Relaxed structures from a DFT study of a regular Ge-Ge bond near the interface of GeO2 on Ge(001)

They can include metastable forms and reference structures, such as a clean host or a free molecule. Learned potentials proposed many of the starting structures, and made any amorphous part.

A periodic cell (Ge124H6O63, charge +1, net moment 1 μB), relaxed in r2SCAN:
193
Lattice="11.3532 0 0 0 11.3532 0 0.4811 -0.3806 28.5721" pbc="T T T"
O 5.01 4.825 0.106
H 4.364 9.271 0.052
O 5.791 0.562 0.585
O 3.162 2.825 0.825
O 8.577 8.229 0.789
H 11.152 5.425 1.017
Ge 7.211 1.367 1.298
Ge 2.029 7.432 1.266
Ge 9.761 9.474 1.299
Ge 1.967 1.647 1.431
Ge 4.283 4.027 1.506
Ge 10.181 4.356 1.514
Ge 3.865 9.162 1.474
Ge 7.451 7.106 1.646
Ge 0.199 8.393 2.649
Ge 8.606 11.191 2.646
Ge 2.941 5.638 2.742
Ge 3.057 11.173 2.696
Ge 0.177 2.75 2.75
Ge 5.919 2.784 2.829
Ge 5.736 8.353 2.852
Ge 8.745 5.59 3.017
Ge 4.491 1.252 4.146
Ge 10.072 1.261 4.082
Ge 1.525 9.877 4.138
Ge 1.552 4.196 4.181
Ge 7.188 9.86 4.159
Ge 7.263 4.167 4.309
Ge 4.399 6.906 4.269
Ge 10.217 7.044 4.253
Ge 3.023 2.724 5.532
Ge 8.712 2.687 5.603
Ge 2.961 8.421 5.579
Ge 8.679 8.456 5.567
Ge 0.116 11.253 5.587
Ge 5.815 5.544 5.711
Ge 0.204 5.585 5.684
Ge 5.855 11.252 5.659
Ge 1.571 1.33 6.962
Ge 10.107 4.137 7.025
Ge 7.274 7.025 7.005
Ge 4.402 9.819 7.011
Ge 10.069 9.846 7.037
Ge 7.286 1.307 7.053
Ge 4.398 4.101 7.061
Ge 1.609 7.004 7.07
Ge 2.979 -0.093 8.401
Ge 0.184 2.73 8.444
Ge 8.674 5.582 8.415
Ge 5.843 8.416 8.446
Ge 8.68 -0.103 8.499
Ge 5.848 2.711 8.469
Ge 3.012 5.562 8.488
Ge 0.146 8.412 8.454
Ge 4.393 1.297 9.848
Ge 7.265 4.178 9.838
Ge 1.59 9.836 9.831
Ge 10.127 1.319 9.881
Ge 1.579 4.139 9.893
Ge 4.45 6.989 9.881
Ge 10.076 6.981 9.86
Ge 7.24 9.829 9.895
Ge 0.198 -0.125 11.286
Ge 5.776 -0.115 11.293
Ge 3.017 2.716 11.315
Ge 8.702 2.789 11.255
Ge 5.853 5.553 11.305
Ge 11.496 5.568 11.291
Ge 3.019 8.438 11.27
Ge 8.664 8.393 11.308
Ge 7.204 1.393 12.579
Ge 1.59 7.008 12.643
Ge 1.628 1.252 12.726
Ge 4.427 4.152 12.738
Ge 10.103 4.161 12.745
Ge 7.237 6.974 12.732
Ge 10.135 9.805 12.686
Ge 4.383 9.835 12.774
Ge 8.627 -0.038 13.898
Ge 11.569 2.687 14.098
Ge 2.97 5.602 14.099
Ge 11.588 8.383 14.142
Ge 5.854 2.722 14.159
Ge 8.682 5.604 14.175
Ge 5.782 8.368 14.163
Ge 2.992 -0.118 14.292
Ge 7.314 9.861 15.322
Ge 10.064 1.245 15.375
Ge 1.627 4.122 15.498
Ge 7.26 4.171 15.573
Ge 4.269 7.025 15.628
Ge 10.181 6.965 15.576
Ge 4.525 1.264 15.663
Ge 1.558 9.774 15.74
Ge 9.164 8.946 16.591
Ge 10.887 10.769 16.742
Ge 8.944 2.877 16.796
Ge 6.031 -0.226 16.915
Ge 3.332 3.037 16.934
Ge 11.357 5.265 16.913
Ge 5.641 5.465 16.903
O 10.108 4.083 17.314
Ge 2.954 8.4 17.306
O 4.491 4.256 17.528
H 6.922 0.625 17.816
O 6.373 6.455 18.186
O 8.404 8.826 18.197
O 8.457 2.154 18.339
H 0.589 5.62 18.259
O 10.796 0.162 18.36
O 2.513 2.473 18.395
Ge 4.711 9.725 18.408
O 2.096 7.426 18.589
O 3.962 11.094 19.246
O 10.684 7.495 19.339
O 6.75 3.917 19.562
Ge 9.203 8.394 19.691
O 5.519 8.752 19.66
O 1.11 9.741 19.671
Ge 8.251 3.024 19.836
Ge 6.36 7.222 19.768
Ge 0.962 8.004 19.813
Ge 11.078 10.792 19.92
Ge 2.61 2.963 20.073
O 9.647 4.004 20.17
O 3.857 4.16 20.285
O 1.13 3.777 20.472
O 7.966 7.454 20.466
O 9.724 9.843 20.533
Ge 5.513 4.406 20.726
Ge 3.974 0.232 20.913
O 5.636 6.136 20.946
O 11.5 0.737 20.967
O 2.857 1.556 21.07
O 8.047 1.913 21.164
O 5.604 0.706 21.328
Ge 10.963 3.901 21.314
O 1.254 7.596 21.485
O 3.505 10.22 21.881
Ge 6.577 1.914 22.119
O 10.885 5.44 22.087
O 5.889 3.528 22.191
O 10.694 2.754 22.595
O 5.692 8.413 22.578
Ge 11.23 1.097 22.656
Ge 0.427 6.738 22.786
O 10.04 -0.007 23.239
Ge 4.424 9.497 23.172
O 3.41 2.819 23.595
O 10.451 7.574 23.615
O 1.277 0.968 23.697
O 6.99 1.523 23.75
O 7.71 6.427 23.708
Ge 6.12 7.18 23.776
O 1.704 6.255 23.887
H 3.93 3.53 23.99
O 4.676 6.144 23.963
O 3.225 8.63 24.1
O 5.021 10.83 24.138
Ge 3.189 6.941 24.543
Ge 6.558 0.095 24.648
Ge 2.106 2.226 24.587
Ge 9.245 6.734 24.605
O 7.92 10.349 24.633
Ge 9.519 -0.278 24.893
O 1.009 3.55 24.878
O 10.053 5.255 25.096
O 6.029 8.242 25.182
O 10.483 9.785 25.549
H 9.501 0.973 25.745
O 2.81 1.511 26.019
Ge 11.246 4.312 25.965
O 8.743 7.631 26.039
O 6.406 0.676 26.294
O 3.086 6.717 26.279
Ge 7.099 8.02 26.53
O 1.71 10.17 26.483
O 10.386 3.006 26.776
O 11.792 7.726 26.917
Ge 11.524 9.447 26.878
Ge 2.656 0.145 27.076
O 0.858 5.102 27.207
O 6.389 6.614 27.285
Ge 1.73 6.628 27.408
O 6.913 9.456 27.515
O 4.192 10.767 27.493
O 8.122 4.353 27.638
Ge 5.934 10.933 27.556
Ge 9.36 3.225 28.19
Ge 6.952 5.411 28.425
O 10.805 9.924 28.41
O 1.772 0.651 28.502
O 8.605 1.653 28.505

A periodic cell (Ge124H6O63, charge +2), relaxed in r2SCAN:
193
Lattice="11.3532 0 0 0 11.3532 0 0.4811 -0.3806 28.5721" pbc="T T T"
H 4.374 9.261 0.042
O 5.013 4.821 0.101
O 5.795 0.553 0.584
O 3.162 2.825 0.828
O 8.577 8.229 0.789
H 11.158 5.425 1.014
Ge 2.027 7.425 1.247
Ge 7.212 1.366 1.283
Ge 9.763 9.474 1.285
Ge 1.964 1.645 1.419
Ge 4.285 4.026 1.497
Ge 10.181 4.356 1.495
Ge 3.865 9.155 1.459
Ge 7.45 7.101 1.631
Ge 0.203 8.388 2.643
Ge 8.61 11.194 2.643
Ge 0.173 2.751 2.741
Ge 2.939 5.643 2.74
Ge 3.06 11.167 2.685
Ge 5.922 2.78 2.827
Ge 5.737 8.352 2.845
Ge 8.746 5.585 3.006
Ge 4.493 1.247 4.132
Ge 10.076 1.26 4.073
Ge 1.528 9.874 4.126
Ge 7.191 9.858 4.144
Ge 1.554 4.192 4.168
Ge 10.218 7.039 4.237
Ge 7.266 4.165 4.3
Ge 4.404 6.904 4.261
Ge 3.025 2.721 5.529
Ge 8.716 2.684 5.603
Ge 2.964 8.419 5.577
Ge 8.681 8.452 5.564
Ge 0.12 11.25 5.584
Ge 5.818 5.542 5.709
Ge 0.208 5.585 5.68
Ge 5.857 11.247 5.656
Ge 1.574 1.327 6.955
Ge 7.288 1.303 7.045
Ge 10.113 4.136 7.017
Ge 7.277 7.021 6.999
Ge 4.406 9.816 7.004
Ge 10.072 9.844 7.027
Ge 4.401 4.098 7.054
Ge 1.612 7.002 7.063
Ge 2.982 -0.095 8.404
Ge 0.189 2.726 8.446
Ge 8.679 5.58 8.418
Ge 5.846 8.413 8.448
Ge 8.684 -0.107 8.501
Ge 5.85 2.709 8.472
Ge 3.015 5.558 8.49
Ge 0.148 8.412 8.456
Ge 4.396 1.295 9.845
Ge 7.267 4.176 9.835
Ge 1.592 9.835 9.829
Ge 10.129 1.317 9.878
Ge 1.582 4.136 9.89
Ge 4.452 6.989 9.877
Ge 10.08 6.981 9.857
Ge 7.242 9.827 9.891
Ge 0.199 -0.126 11.294
Ge 5.779 -0.116 11.3
Ge 3.018 2.713 11.324
Ge 8.703 2.787 11.262
Ge 5.856 5.553 11.31
Ge 11.501 5.567 11.298
Ge 3.021 8.437 11.278
Ge 8.667 8.392 11.315
Ge 7.207 1.389 12.581
Ge 1.593 7.008 12.646
Ge 1.63 1.249 12.73
Ge 4.43 4.151 12.738
Ge 10.105 4.162 12.745
Ge 7.238 6.977 12.734
Ge 10.14 9.8 12.688
Ge 4.384 9.837 12.775
Ge 8.629 -0.043 13.909
Ge 11.571 2.691 14.11
Ge 2.974 5.602 14.112
Ge 5.856 2.721 14.17
Ge 8.684 5.605 14.186
Ge 0.239 8.381 14.154
Ge 5.782 8.368 14.175
Ge 2.993 -0.118 14.306
Ge 7.308 9.864 15.332
Ge 10.065 1.247 15.377
Ge 1.625 4.128 15.506
Ge 7.258 4.175 15.575
Ge 4.266 7.032 15.635
Ge 10.179 6.97 15.584
Ge 4.526 1.265 15.669
Ge 1.558 9.775 15.747
Ge 9.159 8.95 16.605
Ge 8.939 2.875 16.808
Ge 10.885 10.777 16.755
Ge 6.029 -0.222 16.931
Ge 3.33 3.039 16.949
Ge 11.356 5.269 16.934
Ge 5.643 5.471 16.919
O 10.108 4.082 17.303
Ge 2.952 8.405 17.325
O 4.49 4.261 17.527
H 6.925 0.634 17.823
O 6.366 6.468 18.194
O 8.4 8.824 18.206
O 8.448 2.156 18.344
H 0.579 5.612 18.285
O 10.797 0.171 18.365
O 2.511 2.475 18.404
Ge 4.71 9.731 18.428
O 2.086 7.425 18.589
O 3.961 -0.249 19.251
O 10.681 7.498 19.338
O 6.756 3.929 19.568
Ge 9.202 8.396 19.702
O 5.52 8.757 19.672
O 1.106 9.743 19.661
Ge 8.252 3.029 19.846
Ge 6.358 7.225 19.785
Ge 0.957 8.007 19.82
Ge 11.079 10.797 19.928
Ge 2.61 2.967 20.085
O 9.659 3.998 20.159
O 3.866 4.157 20.28
O 1.134 3.792 20.473
O 7.966 7.455 20.476
O 9.722 9.848 20.535
Ge 5.517 4.407 20.736
Ge 3.972 0.239 20.923
O 11.5 0.742 20.97
O 5.632 6.137 20.956
O 2.849 1.557 21.077
O 8.049 1.917 21.171
O 5.603 0.716 21.325
Ge 10.966 3.907 21.316
O 1.251 7.605 21.491
O 3.505 10.22 21.879
Ge 6.579 1.916 22.126
O 10.878 5.451 22.078
O 5.894 3.53 22.2
O 10.699 2.762 22.598
O 5.687 8.412 22.573
Ge 11.226 1.101 22.66
Ge 0.42 6.743 22.789
O 10.031 0 23.236
Ge 4.421 9.496 23.172
O 3.415 2.811 23.59
O 10.443 7.578 23.614
O 1.272 0.966 23.702
O 7.705 6.424 23.706
O 6.994 1.52 23.755
Ge 6.115 7.177 23.77
O 1.695 6.257 23.89
H 3.936 3.522 23.983
O 4.671 6.141 23.958
O 3.22 8.63 24.098
O 5.017 10.83 24.137
Ge 3.185 6.94 24.536
Ge 6.555 0.092 24.648
Ge 2.11 2.223 24.582
Ge 9.239 6.733 24.601
O 7.916 10.344 24.639
Ge 9.515 -0.278 24.891
O 1.021 3.555 24.873
O 10.053 5.254 25.087
O 6.021 8.241 25.175
O 10.484 9.784 25.54
H 9.498 0.969 25.747
O 2.813 1.507 26.016
Ge 11.248 4.311 25.95
O 8.737 7.625 26.039
O 6.399 0.675 26.294
O 3.082 6.718 26.275
Ge 7.093 8.021 26.52
O 1.716 10.157 26.487
O 10.389 3.002 26.762
O 11.778 7.724 26.929
Ge 11.522 9.447 26.869
Ge 2.655 0.141 27.068
O 0.849 5.099 27.205
O 6.379 6.618 27.281
Ge 1.72 6.624 27.392
O 6.906 9.451 27.514
O 4.187 10.77 27.512
O 8.121 4.354 27.623
Ge 5.93 10.929 27.551
Ge 9.359 3.225 28.169
Ge 6.95 5.41 28.407
O 10.802 9.929 28.403
O 1.768 0.653 28.494
O 8.605 1.655 28.496

A periodic cell (Ge124H6O63), relaxed in r2SCAN:
193
Lattice="11.3532 0 0 0 11.3532 0 0.4811 -0.3806 28.5721" pbc="T T T"
O 4.983 4.84 0.118
H 4.333 9.31 0.065
O 5.789 0.561 0.565
O 3.142 2.833 0.827
O 8.561 8.236 0.788
H 11.126 5.439 1.015
Ge 7.198 1.363 1.313
Ge 2.029 7.436 1.277
Ge 9.749 9.477 1.307
Ge 1.957 1.654 1.454
Ge 4.263 4.032 1.521
Ge 10.166 4.37 1.534
Ge 3.85 9.182 1.491
Ge 7.433 7.121 1.656
Ge 0.183 8.398 2.647
Ge 3.037 11.187 2.72
Ge 8.592 11.191 2.652
Ge 0.164 2.762 2.761
Ge 5.9 2.788 2.829
Ge 2.93 5.641 2.755
Ge 5.72 8.366 2.862
Ge 8.723 5.607 3.028
Ge 10.051 1.274 4.09
Ge 1.501 9.883 4.149
Ge 4.473 1.267 4.169
Ge 1.533 4.21 4.203
Ge 7.174 9.871 4.179
Ge 7.238 4.177 4.315
Ge 4.378 6.92 4.282
Ge 10.2 7.059 4.268
Ge 3.003 2.739 5.545
Ge 8.686 2.7 5.602
Ge 2.938 8.433 5.585
Ge 8.662 8.47 5.581
Ge 11.445 11.265 5.59
Ge 0.18 5.599 5.694
Ge 5.794 5.556 5.715
Ge 5.84 11.27 5.668
Ge 1.545 1.343 6.971
Ge 10.074 4.151 7.032
Ge 7.25 7.037 7.018
Ge 4.381 9.835 7.016
Ge 7.264 1.332 7.072
Ge 4.375 4.121 7.079
Ge 1.584 7.023 7.086
Ge 10.049 9.866 7.058
Ge 2.963 -0.075 8.395
Ge 0.15 2.745 8.438
Ge 8.644 5.591 8.421
Ge 5.812 8.43 8.443
Ge 8.654 -0.079 8.507
Ge 5.829 2.741 8.483
Ge 2.986 5.584 8.496
Ge 11.479 8.433 8.466
Ge 1.585 9.86 9.843
Ge 4.366 1.323 9.85
Ge 10.092 1.354 9.898
Ge 1.538 4.158 9.888
Ge 7.234 4.21 9.876
Ge 4.426 7.01 9.898
Ge 10.041 6.997 9.865
Ge 7.204 9.848 9.892
Ge 5.747 -0.092 11.281
Ge 11.536 -0.091 11.264
Ge 2.98 2.747 11.294
Ge 8.671 2.82 11.287
Ge 5.821 5.595 11.338
Ge 11.46 5.585 11.282
Ge 8.613 8.403 11.294
Ge 3.004 8.459 11.287
Ge 7.163 1.401 12.596
Ge 1.562 7.01 12.641
Ge 10.117 9.812 12.621
Ge 1.589 1.302 12.72
Ge 4.371 4.177 12.738
Ge 10.066 4.218 12.779
Ge 7.2 7.024 12.792
Ge 4.384 9.863 12.792
Ge 8.658 -0.032 13.835
Ge 5.768 2.73 14.142
Ge 11.558 2.754 14.097
Ge 2.934 5.634 14.116
Ge 11.513 8.381 14.082
Ge 2.945 -0.098 14.249
Ge 8.637 5.647 14.232
Ge 5.788 8.462 14.25
Ge 10.033 1.292 15.312
Ge 7.39 9.983 15.381
Ge 1.554 4.2 15.557
Ge 7.149 4.189 15.56
Ge 4.214 7.088 15.646
Ge 10.129 7.069 15.634
Ge 1.451 9.802 15.621
Ge 4.402 1.31 15.662
Ge 8.837 2.863 16.712
Ge 10.88 10.852 16.687
Ge 9.15 9.015 16.779
Ge 6.056 -0.044 16.862
Ge 5.563 5.505 16.899
Ge 3.252 3.086 16.952
Ge 11.239 5.309 16.966
O 9.862 4.214 17.141
Ge 2.661 8.349 17.209
O 4.449 4.271 17.529
O 5.578 9.72 17.555
H 6.707 0.772 17.97
O 11.183 0.34 18.237
O 6.322 6.4 18.24
O 8.55 2.07 18.282
H 0.329 5.425 18.406
O 1.71 7.305 18.361
O 2.524 2.547 18.477
Ge 4.224 9.461 18.643
Ge 9.07 8.643 19.186
O 3.937 11.082 19.272
O 6.867 3.833 19.544
O 10.4 7.47 19.454
O 1.037 9.608 19.608
Ge 0.728 7.889 19.725
Ge 8.374 2.939 19.78
Ge 6.182 7.247 19.771
Ge 11.155 10.85 19.761
O 4.804 8.317 19.857
Ge 2.736 3.065 20.13
O 9.825 3.86 20.079
O 7.677 8.087 20.082
O 9.597 10.103 20.063
O 4.012 4.25 20.299
O 1.289 3.872 20.661
Ge 5.688 4.37 20.744
Ge 4.033 0.266 20.931
O 11.693 0.637 20.939
O 3.029 1.664 21.127
O 8.167 1.837 21.12
O 5.989 6.063 21.063
O 5.707 0.627 21.284
Ge 11.036 3.832 21.341
O 1.168 7.428 21.355
O 3.517 10.278 21.908
Ge 6.7 1.826 22.074
O 5.998 3.428 22.18
O 10.808 5.318 22.191
O 10.721 2.621 22.548
Ge 11.329 0.99 22.61
O 5.697 8.411 22.559
Ge 11.734 6.673 22.74
O 10.165 -0.16 23.168
Ge 4.438 9.496 23.166
O 10.439 7.54 23.591
O 1.359 0.942 23.681
O 7.11 1.434 23.705
O 3.424 2.877 23.662
O 7.708 6.404 23.689
Ge 6.117 7.156 23.739
O 1.695 6.252 23.827
O 4.662 6.134 23.92
H 3.927 3.575 24.097
O 3.223 8.626 24.068
O 5.069 10.814 24.132
Ge 3.172 6.933 24.502
Ge 6.626 0.04 24.63
Ge 2.105 2.233 24.599
Ge 9.237 6.715 24.596
O 7.979 10.284 24.595
Ge 9.586 11.008 24.819
O 0.943 3.51 24.851
O 10.03 5.245 25.13
O 6.025 8.213 25.153
O 10.511 9.734 25.548
H 9.577 0.95 25.606
Ge 11.233 4.296 25.976
O 8.731 7.618 26.023
O 2.774 1.535 26.056
O 3.075 6.703 26.236
O 6.479 0.643 26.267
Ge 7.085 7.997 26.512
O 1.715 10.17 26.492
O 10.373 3.001 26.801
O 11.805 7.71 26.939
Ge 11.539 9.429 26.897
Ge 2.656 0.148 27.09
O 0.885 5.079 27.189
O 6.378 6.595 27.271
Ge 1.75 6.61 27.408
O 4.212 10.782 27.436
O 6.898 9.434 27.493
Ge 5.952 10.93 27.536
O 8.097 4.342 27.661
Ge 9.346 3.226 28.216
Ge 6.933 5.413 28.441
O 10.797 9.919 28.41
O 1.779 0.622 28.528
O 8.603 1.649 28.524

A periodic cell (Ge124H6O63), relaxed in HSE06:
193
Lattice="11.3532 0 0 0 11.3532 0 0.4811 -0.3806 28.5721" pbc="T T T"
O 8.139 2.034 -0.002
H 4.306 9.334 0.08
O 4.983 4.857 0.153
O 5.807 0.546 0.56
O 8.563 8.25 0.821
O 3.137 2.84 0.863
H 11.14 5.447 1.032
Ge 7.193 1.355 1.328
Ge 2.024 7.431 1.291
Ge 9.752 9.485 1.33
Ge 1.954 1.659 1.471
Ge 4.259 4.037 1.54
Ge 10.171 4.381 1.544
Ge 3.84 9.185 1.512
Ge 7.434 7.128 1.664
Ge 0.181 8.398 2.661
Ge 3.028 11.19 2.74
Ge 8.589 11.195 2.671
Ge 0.16 2.765 2.773
Ge 5.893 2.783 2.839
Ge 2.926 5.645 2.77
Ge 5.718 8.368 2.873
Ge 8.721 5.611 3.037
Ge 10.049 1.278 4.102
Ge 4.467 1.269 4.182
Ge 1.529 4.213 4.213
Ge 1.494 9.883 4.162
Ge 7.169 9.873 4.191
Ge 7.235 4.176 4.319
Ge 4.375 6.925 4.292
Ge 10.197 7.062 4.279
Ge 3 2.743 5.551
Ge 8.684 2.704 5.608
Ge 2.935 8.437 5.591
Ge 8.659 8.473 5.587
Ge 11.44 11.266 5.6
Ge 0.177 5.602 5.702
Ge 5.792 5.557 5.719
Ge 5.837 11.273 5.678
Ge 1.543 1.346 6.975
Ge 10.072 4.154 7.036
Ge 7.248 7.038 7.019
Ge 4.377 9.838 7.021
Ge 7.263 1.336 7.077
Ge 4.372 4.124 7.083
Ge 1.583 7.027 7.091
Ge 10.045 9.869 7.064
Ge 2.96 -0.071 8.397
Ge 0.148 2.748 8.439
Ge 8.643 5.595 8.422
Ge 5.811 8.433 8.442
Ge 8.652 -0.075 8.511
Ge 5.828 2.745 8.485
Ge 2.985 5.587 8.498
Ge 11.477 8.436 8.469
Ge 4.364 1.326 9.85
Ge 1.583 9.863 9.842
Ge 10.092 1.357 9.898
Ge 1.536 4.16 9.888
Ge 7.233 4.214 9.875
Ge 4.425 7.014 9.896
Ge 10.039 7 9.865
Ge 7.202 9.85 9.892
Ge 5.746 -0.09 11.279
Ge 11.535 -0.089 11.261
Ge 2.978 2.749 11.292
Ge 8.672 2.824 11.282
Ge 5.821 5.6 11.332
Ge 11.459 5.588 11.279
Ge 8.612 8.407 11.292
Ge 3.004 8.463 11.283
Ge 7.167 1.402 12.588
Ge 1.562 7.014 12.633
Ge 10.118 9.814 12.618
Ge 1.589 1.301 12.716
Ge 4.37 4.183 12.728
Ge 10.066 4.219 12.774
Ge 7.199 7.028 12.785
Ge 4.383 9.865 12.788
Ge 8.659 -0.03 13.831
Ge 5.772 2.736 14.122
Ge 11.556 2.753 14.089
Ge 2.934 5.638 14.105
Ge 11.516 8.386 14.075
Ge 2.944 -0.098 14.243
Ge 8.638 5.651 14.219
Ge 5.789 8.463 14.241
Ge 10.031 1.296 15.31
Ge 7.39 9.983 15.373
Ge 1.555 4.199 15.541
Ge 7.15 4.191 15.542
Ge 4.406 1.32 15.637
Ge 4.214 7.092 15.633
Ge 10.131 7.072 15.617
Ge 1.453 9.802 15.619
Ge 8.837 2.874 16.704
Ge 10.881 10.853 16.683
Ge 6.052 -0.034 16.842
Ge 9.156 9.018 16.764
Ge 3.255 3.086 16.93
Ge 11.239 5.311 16.943
Ge 5.561 5.503 16.876
O 9.862 4.225 17.113
Ge 2.664 8.343 17.204
O 4.447 4.272 17.493
O 5.546 9.739 17.513
H 6.711 0.772 17.952
O 11.176 0.318 18.242
O 6.317 6.393 18.214
O 8.535 2.093 18.27
H 0.34 5.431 18.378
O 1.724 7.294 18.35
O 2.552 2.528 18.452
Ge 4.23 9.459 18.631
Ge 9.083 8.626 19.169
O 3.948 11.061 19.286
O 10.411 7.457 19.412
O 6.864 3.837 19.549
O 1.034 9.582 19.58
Ge 6.191 7.232 19.743
Ge 0.732 7.868 19.703
Ge 8.364 2.944 19.774
O 4.835 8.319 19.824
Ge 11.164 10.823 19.758
O 7.691 8.055 20.047
Ge 2.737 3.047 20.103
O 9.809 3.858 20.086
O 9.613 10.073 20.053
O 4.01 4.227 20.279
O 1.273 3.833 20.603
Ge 5.677 4.367 20.732
Ge 4.039 0.257 20.935
O 0.368 0.571 20.956
O 5.972 6.058 21.031
O 3.041 1.658 21.105
O 8.149 1.844 21.108
O 5.702 0.637 21.293
Ge 11.041 3.815 21.32
O 1.141 7.42 21.34
O 3.537 10.281 21.926
Ge 6.696 1.834 22.072
O 5.992 3.43 22.163
O 10.844 5.286 22.191
O 10.742 2.59 22.507
Ge 11.36 0.971 22.609
O 5.689 8.395 22.57
Ge 11.73 6.665 22.73
O 10.21 -0.171 23.196
Ge 4.45 9.493 23.18
O 10.423 7.506 23.578
O 1.382 0.963 23.68
O 7.096 1.452 23.703
O 3.422 2.906 23.695
O 7.694 6.387 23.688
Ge 6.108 7.14 23.739
O 1.697 6.276 23.811
O 4.65 6.132 23.928
H 3.922 3.605 24.125
O 3.243 8.625 24.086
O 5.099 10.8 24.137
Ge 3.167 6.934 24.506
Ge 6.637 0.06 24.633
Ge 2.108 2.246 24.616
Ge 9.222 6.694 24.587
O 7.992 10.317 24.591
Ge 9.602 11.009 24.832
O 0.931 3.501 24.878
O 10.021 5.239 25.139
O 6.027 8.189 25.149
H 9.598 0.96 25.606
O 10.492 9.738 25.599
Ge 11.219 4.294 25.988
O 8.712 7.603 26.002
O 2.767 1.546 26.069
O 3.053 6.692 26.234
O 6.482 0.639 26.272
Ge 7.078 7.986 26.507
O 1.699 10.207 26.501
O 10.361 3.011 26.819
Ge 11.544 9.446 26.926
O 0.477 7.737 26.989
Ge 2.659 0.163 27.102
O 0.86 5.096 27.191
O 6.388 6.59 27.279
Ge 1.748 6.606 27.42
O 4.215 10.798 27.433
O 6.875 9.425 27.473
Ge 5.951 10.927 27.536
O 8.085 4.328 27.701
Ge 9.344 3.225 28.236
O 10.818 9.925 28.445
O 1.797 0.631 28.543
Ge 6.929 5.416 28.453
